Relaxed surfaces of SrCa2Ag (Cmcm)

Miller indices refer to the conventional cell with roughly a = 4.6 Å, b = 13.0 Å, c = 9.9 Å. A slab's termination, or an adsorbate's site, needn't be the most stable one. Unless it was free, the lattice is the bulk crystal's, which may come from another functional.

A (010) slab (4 Ag, 8 Ca and 4 Sr atoms), relaxed in RPBE:
16
Lattice="4.5662 0 0 0 10.2028 0 0 0 27.027" pbc="T T F"
Sr 0 7.652 7.882
Ca 2.283 0.677 8.83
Ca 2.283 4.424 8.83
Ag 0 2.551 10.168
Ag 2.283 7.652 10.263
Ca 0 5.697 11.519
Ca 0 9.608 11.519
Sr 2.283 2.551 12.681
Sr 2.283 7.652 14.346
Ca 0 0.595 15.508
Ca 0 4.506 15.508
Ag 2.283 2.551 16.764
Ag 0 7.652 16.859
Ca 2.283 5.778 18.197
Ca 2.283 9.526 18.197
Sr 0 2.551 19.145

A (010) slab with N added as an adsorbate (8 Ag, 16 Ca, 1 N and 8 Sr atoms), relaxed in RPBE with the first 22 atoms held:
33
Lattice="9.1325 0 0 0 10.2028 0 0 0 27.027" pbc="T T F"
Sr 0 7.652 6.632
Sr 4.566 7.652 6.632
Ca 2.283 0.677 7.58
Ca 6.849 0.677 7.58
Ca 2.283 4.424 7.58
Ca 6.849 4.424 7.58
Ag 0 2.551 8.918
Ag 4.566 2.551 8.918
Ag 2.283 7.652 9.013
Ag 6.849 7.652 9.013
Ca 0 5.697 10.269
Ca 4.566 5.697 10.269
Ca 0 9.608 10.269
Ca 4.566 9.608 10.269
Sr 2.283 2.551 11.431
Sr 6.849 2.551 11.431
Sr 2.283 7.652 13.096
Sr 6.849 7.652 13.096
Ca 0 0.595 14.258
Ca 4.566 0.595 14.258
Ca 0 4.506 14.258
Ca 4.566 4.506 14.258
Ag 2.373 2.414 15.371
Ag 6.759 2.413 15.369
Ag 0.001 7.974 15.513
Ag 4.565 7.625 15.583
N 9.131 4.774 16.542
Ca 1.948 5.752 16.868
Ca 7.182 5.755 16.867
Ca 2.35 9.58 16.929
Ca 6.782 9.578 16.929
Sr 9.129 2.736 17.722
Sr 4.569 2.642 17.84
